Relaxed structures from a DFT study of CH3N(C)CH2 adsorbed on Al/Co-terminated CoAl(110)

They can include metastable forms and reference structures, such as a clean host or a free molecule. Learned potentials proposed many of the starting structures, and made any amorphous part.

A slab (Al32C3Co32H5N), relaxed in rev-vdW-DF2 with the first 32 atoms held:
73
Lattice="9.8332 0 0 -3.2777 9.2708 0 0 0 22.5" pbc="T T F"
Al 0 0 6
Co 2.458 0 6
Al 4.917 0 6
Co 7.375 0 6
Co -0.819 2.318 6
Al 1.639 2.318 6
Co 4.097 2.318 6
Al 6.555 2.318 6
Al -1.639 4.635 6
Co 0.819 4.635 6
Al 3.278 4.635 6
Co 5.736 4.635 6
Co -2.458 6.953 6
Al 0 6.953 6
Co 2.458 6.953 6
Al 4.917 6.953 6
Co 0.819 1.159 8.007
Al 3.278 1.159 8.007
Co 5.736 1.159 8.007
Al 8.194 1.159 8.007
Al 0 3.477 8.007
Co 2.458 3.477 8.007
Al 4.917 3.477 8.007
Co 7.375 3.477 8.007
Co -0.819 5.794 8.007
Al 1.639 5.794 8.007
Co 4.097 5.794 8.007
Al 6.555 5.794 8.007
Al -1.639 8.112 8.007
Co 0.819 8.112 8.007
Al 3.278 8.112 8.007
Co 5.736 8.112 8.007
Co 2.454 0.01 9.995
Co -0.809 2.317 9.995
Al 1.641 2.321 10.036
Co 4.085 2.33 10.013
Al 6.566 2.312 10.015
Co 0.836 4.628 10.013
Al 3.27 4.625 10.006
Co 5.719 4.644 10.006
Al 8.189 4.636 10.008
Co 2.471 6.941 10.006
Al -0.009 6.961 10.015
Al 4.922 6.961 10.018
Co 7.368 6.954 10.001
Al 1.641 9.266 10.008
Co 4.1 9.265 10.001
Al 6.554 9.268 10.022
Co 5.737 1.133 11.937
Co 0.815 1.153 11.94
Co 7.395 3.481 11.936
Co -0.844 5.787 11.937
Co 0.817 8.132 11.936
Co 4.044 5.719 12.004
Co 5.733 8.107 11.954
Al 3.299 1.146 12.098
Al 8.186 1.16 12.14
Al 4.997 3.424 12.092
Al -0.019 3.493 12.099
Al 6.542 5.779 12.139
Al 1.562 5.852 12.091
Al -1.635 8.104 12.14
Al 3.267 8.094 12.139
Co 2.457 3.475 12.184
C 3.365 4.764 13.335
C 2.232 3.145 14.218
N 3.046 4.313 14.534
H 2.691 2.224 14.612
H 1.211 3.249 14.618
H 4.037 5.721 15.689
C 3.41 4.833 15.838
H 3.97 4.074 16.407
H 2.506 5.108 16.403

A slab (Al32C3Co32H5N), relaxed in rev-vdW-DF2 with the first 32 atoms held:
73
Lattice="9.8332 0 0 -3.2777 9.2708 0 0 0 22.5" pbc="T T F"
Al 0 0 6
Co 2.458 0 6
Al 4.917 0 6
Co 7.375 0 6
Co -0.819 2.318 6
Al 1.639 2.318 6
Co 4.097 2.318 6
Al 6.555 2.318 6
Al -1.639 4.635 6
Co 0.819 4.635 6
Al 3.278 4.635 6
Co 5.736 4.635 6
Co -2.458 6.953 6
Al 0 6.953 6
Co 2.458 6.953 6
Al 4.917 6.953 6
Co 0.819 1.159 8.007
Al 3.278 1.159 8.007
Co 5.736 1.159 8.007
Al 8.194 1.159 8.007
Al 0 3.477 8.007
Co 2.458 3.477 8.007
Al 4.917 3.477 8.007
Co 7.375 3.477 8.007
Co -0.819 5.794 8.007
Al 1.639 5.794 8.007
Co 4.097 5.794 8.007
Al 6.555 5.794 8.007
Al -1.639 8.112 8.007
Co 0.819 8.112 8.007
Al 3.278 8.112 8.007
Co 5.736 8.112 8.007
Co 2.462 -0.001 10.002
Co 7.365 0.009 10.009
Al 1.639 2.318 10.014
Co 4.109 2.312 10.009
Al 6.556 2.319 9.99
Co 9 2.325 10.01
Al -1.632 4.646 10.015
Co 0.816 4.637 10.001
Al 3.274 4.638 10.019
Co 5.747 4.625 10.01
Co -2.456 6.951 10.001
Al 0 6.953 10.024
Co 2.456 6.956 10.002
Al 4.916 6.954 10.014
Al -3.274 9.269 10.019
Al 1.631 9.26 10.011
Co 0.831 1.167 11.94
Co 2.445 3.47 11.941
Co 4.101 5.808 11.94
Co 5.734 8.097 11.941
Co 5.78 1.222 11.991
Co 7.327 3.409 12.01
Co -0.824 5.788 11.952
Co 0.826 8.121 11.95
Al 8.253 1.114 12.144
Al 3.29 1.168 12.143
Al -0.011 3.47 12.133
Al 4.855 3.517 12.145
Al 1.644 5.793 12.136
Al 6.552 5.783 12.133
Al -1.642 8.117 12.136
Al 3.282 8.127 12.143
C 6.547 2.312 13.282
N 6.529 2.288 14.678
H 5.341 0.599 14.833
H 8.324 3.308 15.081
H 6.865 4.323 15.092
C 5.881 1.368 15.382
C 7.272 3.348 15.389
H 5.912 1.413 16.466
H 7.176 3.2 16.47

A slab (Al32C3Co32H5N), relaxed in rev-vdW-DF2 with the first 32 atoms held:
73
Lattice="9.8332 0 0 -3.2777 9.2708 0 0 0 22.5" pbc="T T F"
Al 0 0 6
Co 2.458 0 6
Al 4.917 0 6
Co 7.375 0 6
Co -0.819 2.318 6
Al 1.639 2.318 6
Co 4.097 2.318 6
Al 6.555 2.318 6
Al -1.639 4.635 6
Co 0.819 4.635 6
Al 3.278 4.635 6
Co 5.736 4.635 6
Co -2.458 6.953 6
Al 0 6.953 6
Co 2.458 6.953 6
Al 4.917 6.953 6
Co 0.819 1.159 8.007
Al 3.278 1.159 8.007
Co 5.736 1.159 8.007
Al 8.194 1.159 8.007
Al 0 3.477 8.007
Co 2.458 3.477 8.007
Al 4.917 3.477 8.007
Co 7.375 3.477 8.007
Co -0.819 5.794 8.007
Al 1.639 5.794 8.007
Co 4.097 5.794 8.007
Al 6.555 5.794 8.007
Al -1.639 8.112 8.007
Co 0.819 8.112 8.007
Al 3.278 8.112 8.007
Co 5.736 8.112 8.007
Al 0.011 0.001 10.021
Co 7.368 0.002 10.021
Al 1.621 2.309 9.977
Co 4.087 2.302 9.972
Al 6.556 2.299 9.994
Co 9 2.331 10.002
Al -1.633 4.644 10.02
Co 0.807 4.643 9.999
Co 5.737 4.63 9.983
Al 3.249 4.665 10.025
Al 4.917 6.946 10.037
Co -2.457 6.953 9.996
Al 0.008 6.959 10.02
Co 2.482 6.958 10.04
Co -0.803 9.268 9.998
Al 4.93 0.008 10.066
Co 0.859 1.198 11.934
Co 2.347 3.412 11.899
Al 4.714 3.531 11.905
Co 5.749 8.104 11.937
Co 7.312 3.403 11.97
Co -0.812 5.82 11.952
Co 0.823 8.092 11.971
Al 3.309 1.138 12.132
Al 8.293 1.121 12.118
Co 5.838 1.33 12.114
Al 1.656 5.767 12.136
Co 4.159 5.825 12.081
Al 6.585 5.76 12.086
Al -1.643 8.138 12.143
Al -0.063 3.487 12.168
Al 3.278 8.164 12.17
C 6.137 2.85 13.251
C 5.174 5.081 13.89
N 5.303 3.598 14.053
H 6.096 5.544 14.302
H 4.348 5.429 14.525
H 3.381 3.254 14.866
H 4.541 1.891 14.995
C 4.431 2.979 15.06
H 4.728 3.33 16.061
